Relaxed structures: Y8Ti

Films of Y8Ti were cut with (100) or (101) faces. Each has the bulk's composition, and bare surfaces. Indices refer to the conventional cell of the ordered crystal (I4/mmm). On the cubic axes of the simpler crystal in which Ti and Y aren't told apart, (100) is of the type {110} and (101) is of the type {311}. The in-plane lattice was held at the bulk's, and all atoms relaxed.

Y8Ti (I4/mmm), relaxed in PBEsol:
{"group": "I4/mmm", "cell": {"a": 10.358, "c": 4.847}, "sites": [["Ti", "2a", 0, 0, 0], ["Y", "8h", 0.159, 0.159, 0.5], ["Y", "8i", 0, 0.3254, 0]]}

The (100) surface of Y8Ti (I4/mmm), 10.4 Å film, relaxed in r2SCAN:
18
Lattice="10.6284 0 0 0 4.9384 0 0 0 21.7951" pbc="T T F"
Y 0 0 6.528
Y 3.652 0 6.587
Y 6.977 0 6.587
Y 1.865 2.469 8.296
Ti 5.314 2.469 8.341
Y 8.763 2.469 8.296
Y 3.644 0 9.875
Y 6.984 0 9.875
Y 0 0 10.069
Y 5.314 2.469 11.726
Y 1.67 2.469 11.92
Y 8.959 2.469 11.92
Ti 0 0 13.454
Y 3.449 0 13.499
Y 7.179 0 13.499
Y 1.662 2.469 15.208
Y 8.966 2.469 15.208
Y 5.314 2.469 15.267

The (100) surface of Y8Ti (I4/mmm), 10.4 Å film, relaxed in PBEsol:
18
Lattice="10.3578 0 0 0 4.8468 0 0 0 21.7951" pbc="T T F"
Y 0 0 6.611
Y 3.55 0 6.691
Y 6.808 0 6.691
Y 1.814 2.423 8.344
Y 8.543 2.423 8.344
Ti 5.179 2.423 8.421
Y 3.528 0 9.935
Y 6.83 0 9.935
Y 0 0 10.064
Y 5.179 2.423 11.731
Y 1.651 2.423 11.86
Y 8.706 2.423 11.86
Ti 0 0 13.374
Y 3.365 0 13.451
Y 6.993 0 13.451
Y 1.629 2.423 15.104
Y 8.728 2.423 15.104
Y 5.179 2.423 15.184

The (101) surface of Y8Ti (I4/mmm), 8.8 Å film, relaxed in r2SCAN:
18
Lattice="7.9107 0.0049 0 -0.7756 7.8725 0 0 0 20.3838" pbc="T T F"
Y 1.882 5.466 6.326
Y 0.924 1.354 6.581
Y 5.879 6.825 6.581
Y 3.943 1.003 7.935
Y 6.526 3.854 7.935
Ti 0.582 6.643 8.469
Y 1.599 3.457 9.314
Y 3.853 5.946 9.314
Y 7.091 0.748 9.37
Y 4.725 2.891 11.014
Y 2.306 0.176 11.07
Y 7.187 5.565 11.07
Ti 2.547 4.863 11.915
Y -0.039 2.63 12.449
Y 4.514 7.656 12.449
Y 2.981 2.279 13.803
Y 5.161 4.686 13.803
Y 1.247 6.04 14.058

The (101) surface of Y8Ti (I4/mmm), 8.8 Å film, relaxed in PBEsol:
18
Lattice="7.7146 -0.0001 0 -0.7612 7.6769 0 0 0 20.3838" pbc="T T F"
Y 1.89 5.275 6.39
Y 0.894 1.348 6.632
Y 5.7 6.654 6.632
Y 3.846 1 7.966
Y 6.338 3.751 7.966
Ti 0.57 6.471 8.477
Y 6.916 0.723 9.405
Y 1.546 3.359 9.353
Y 3.764 5.807 9.353
Y 2.26 0.182 11.031
Y 4.604 2.817 10.979
Y 6.995 5.41 11.031
Ti 2.474 4.746 11.907
Y -0.04 2.54 12.418
Y 4.421 7.466 12.418
Y 2.912 2.192 13.752
Y 5.059 4.563 13.752
Y 1.154 5.942 13.994
